Relaxed point defects in Zr3N (R-3c)

Each is one defect in a periodic cell, named by the atoms that it adds and removes. Nearby atoms may have rearranged, and its site needn't be the most stable one. Unless it was free, the lattice is the bulk crystal's, which may come from another functional.

Sr in place of one Zr atom (N12SrZr35, net moment 0.7 μB), relaxed in r2SCAN:
48
Lattice="2.836 8.1868 -5.2393 8.5079 1.6374 5.2393 8.5079 -1.6374 -5.2393" pbc="T T T"
Zr 9.53 6.471 -9.148
Zr 10.495 1.643 -6.536
Zr 10.293 4.764 -6.546
Zr 7.63 6.545 -6.547
Sr 13.15 6.549 -6.55
N 11.379 3.298 -5.245
N 8.506 8.182 -5.236
Zr 9.352 0.035 -4.014
Zr 6.586 4.861 -3.986
Zr 3.835 6.569 -3.981
Zr 6.678 8.075 -3.959
Zr 6.66 1.711 -3.92
Zr 12.314 1.681 -3.924
Zr 9.494 3.201 -3.93
Zr 15.145 3.214 -3.943
Zr 9.533 6.634 -3.948
Zr 15.184 6.66 -3.902
Zr 12.342 8.167 -3.88
Zr 12.183 4.876 -3.844
N 5.724 6.436 -2.711
N 8.546 1.619 -2.611
N 14.171 1.625 -2.623
N 2.824 1.653 -2.602
N 11.341 6.57 -2.608
N 17.008 6.552 -2.622
Zr 1.844 0.083 -1.297
Zr 7.463 0.146 -1.311
Zr 13.187 0.117 -1.278
Zr 4.676 1.58 -1.297
Zr 10.389 1.644 -1.269
Zr 16.015 1.556 -1.318
Zr 7.677 3.274 -1.303
Zr 13.328 3.269 -1.327
Zr 4.714 4.91 -1.343
Zr 10.348 4.999 -1.3
Zr 16.022 4.955 -1.331
Zr 7.513 6.428 -1.343
Zr 13.195 6.469 -1.322
Zr 10.468 8.19 -1.311
N 8.496 4.927 0.001
N 14.177 4.892 -0.018
N 11.335 9.806 -0.012
N 11.394 0.113 0.089
Zr 6.526 1.643 1.31
Zr 9.496 3.376 1.321
Zr 12.34 4.831 1.299
Zr 9.359 6.548 1.302
Zr 12.25 1.687 1.37

Sr in place of one N atom (N11SrZr36), relaxed in r2SCAN:
48
Lattice="2.836 8.1868 -5.2393 8.5079 1.6374 5.2393 8.5079 -1.6374 -5.2393" pbc="T T T"
Zr 10.352 4.815 -6.579
Zr 13.339 6.551 -6.555
Zr 10.515 1.596 -6.538
Zr 7.645 6.561 -6.508
N 11.349 3.31 -5.255
N 5.672 3.275 -5.239
N 8.561 8.176 -5.236
Zr 6.752 1.679 -3.98
Zr 15.143 3.243 -3.989
Zr 9.482 6.572 -3.982
Zr 12.328 1.76 -3.927
Zr 3.883 3.166 -3.913
Zr 9.519 3.246 -3.944
Zr 6.556 4.851 -3.924
Zr 12.198 4.938 -3.939
Zr 15.085 6.644 -3.92
Zr 6.65 8.068 -3.929
Zr 12.299 8.115 -3.91
Zr 9.696 0.23 -3.718
Zr 3.882 6.245 -3.709
Zr 17.654 8.24 -3.741
N 14.122 1.668 -2.651
N 2.896 1.672 -2.634
N 8.515 1.686 -2.594
N 5.73 6.518 -2.588
N 11.337 6.5 -2.645
N 16.956 6.515 -2.606
Zr 2.198 -0.054 -1.499
Zr 15.97 1.942 -1.531
Zr 10.156 7.956 -1.521
Zr 7.553 0.072 -1.329
Zr 13.202 0.119 -1.31
Zr 4.767 1.542 -1.319
Zr 10.37 1.615 -1.257
Zr 7.654 3.249 -1.3
Zr 13.296 3.336 -1.316
Zr 4.709 4.943 -1.25
Zr 10.333 4.941 -1.295
Zr 15.969 5.021 -1.326
Zr 7.524 6.426 -1.312
Zr 13.1 6.508 -1.259
Sr 0 0 0
N 11.291 0.011 -0.003
N 8.503 4.877 0.016
Zr 6.512 1.636 1.316
Zr 12.207 1.626 1.269
Zr 9.5 3.372 1.34
Zr 9.337 6.591 1.299
